Relaxed surfaces of Hf2TiN3 (I4/mmm)

Miller indices refer to the conventional cell with roughly a = 3.2 Å, c = 13.4 Å. A slab's termination, or an adsorbate's site, needn't be the most stable one. Unless it was free, the lattice is the bulk crystal's, which may come from another functional.

A (110) slab with F added as an adsorbate (FHf16N24Ti8), relaxed in r2SCAN with the first 24 atoms held:
49
Lattice="2.2217 6.7061 0 -8.8868 0 0 0 0 21.6651" pbc="T T F"
N -6.665 0 6.247
N -2.222 0 6.247
N -4.443 2.226 6.207
N 0 2.226 6.207
N -6.665 4.48 6.207
N -2.222 4.48 6.207
Hf -6.665 2.161 6.326
Hf -2.222 2.161 6.326
Hf -4.443 4.545 6.326
Hf 0 4.545 6.326
Ti -4.443 0 6.458
Ti 0 0 6.458
N -6.665 2.242 8.421
N -2.222 2.242 8.421
N -4.443 4.464 8.421
N 0 4.464 8.421
Ti -6.665 0 8.508
N -4.443 0 8.516
Ti -2.222 0 8.508
N 0 0 8.516
Hf -4.443 2.14 8.493
Hf 0 2.14 8.493
Hf -6.665 4.566 8.493
Hf -2.222 4.566 8.493
Ti -0.009 0.019 10.622
N -6.671 0.002 10.657
Ti -4.434 0.005 10.681
Hf -6.701 2.138 10.671
Hf -2.188 2.137 10.669
N -4.445 2.248 10.743
N -2.221 4.462 10.741
Hf 0.003 4.539 10.671
Hf -4.446 4.568 10.667
N 0.006 6.693 10.663
N -0.001 2.238 10.766
N -6.665 4.474 10.752
Ti -2.306 0.011 12.698
Ti -4.361 6.695 12.702
Hf -4.445 2.175 12.83
Hf -2.222 4.533 12.838
Hf -6.668 4.563 12.842
N -4.44 0.003 12.941
N -6.661 2.231 12.908
N -2.226 2.232 12.917
N 0.005 4.499 12.914
N 2.219 6.7 12.852
N -4.45 4.479 12.953
Hf 0.002 2.135 13.132
F 0.005 2.188 15.07

A (110) slab with F added as an adsorbate (FHf16N24Ti8), relaxed in r2SCAN with the first 24 atoms held:
49
Lattice="2.2217 6.7061 0 -8.8868 0 0 0 0 21.6651" pbc="T T F"
N -6.665 0 6.247
N -2.222 0 6.247
N -4.443 2.226 6.207
N 0 2.226 6.207
N -6.665 4.48 6.207
N -2.222 4.48 6.207
Hf -6.665 2.161 6.326
Hf -2.222 2.161 6.326
Hf -4.443 4.545 6.326
Hf 0 4.545 6.326
Ti -4.443 0 6.458
Ti 0 0 6.458
N -6.665 2.242 8.421
N -2.222 2.242 8.421
N -4.443 4.464 8.421
N 0 4.464 8.421
Ti -6.665 0 8.508
N -4.443 0 8.516
Ti -2.222 0 8.508
N 0 0 8.516
Hf -4.443 2.14 8.493
Hf 0 2.14 8.493
Hf -6.665 4.566 8.493
Hf -2.222 4.566 8.493
Ti -0.001 0.006 10.598
Ti -2.22 6.7 10.598
N -6.665 0 10.747
N -2.222 0 10.662
Hf -6.666 2.119 10.653
Hf -2.22 2.136 10.673
N -4.448 2.235 10.747
N 0.004 2.238 10.747
N -6.661 4.471 10.747
N -2.226 4.468 10.747
Hf -4.442 4.587 10.653
Hf -0.001 4.57 10.673
Ti -2.222 0 12.696
N -0.038 0.003 12.847
Hf -4.451 2.158 12.834
Hf 0.007 2.162 12.84
Hf -6.658 4.548 12.834
Hf -2.229 4.544 12.84
N -2.184 6.703 12.847
N -6.666 2.257 12.914
N -4.442 4.449 12.914
Ti -6.665 0 12.957
N -2.221 2.223 12.953
N -0.001 4.483 12.953
F -6.665 0 14.804
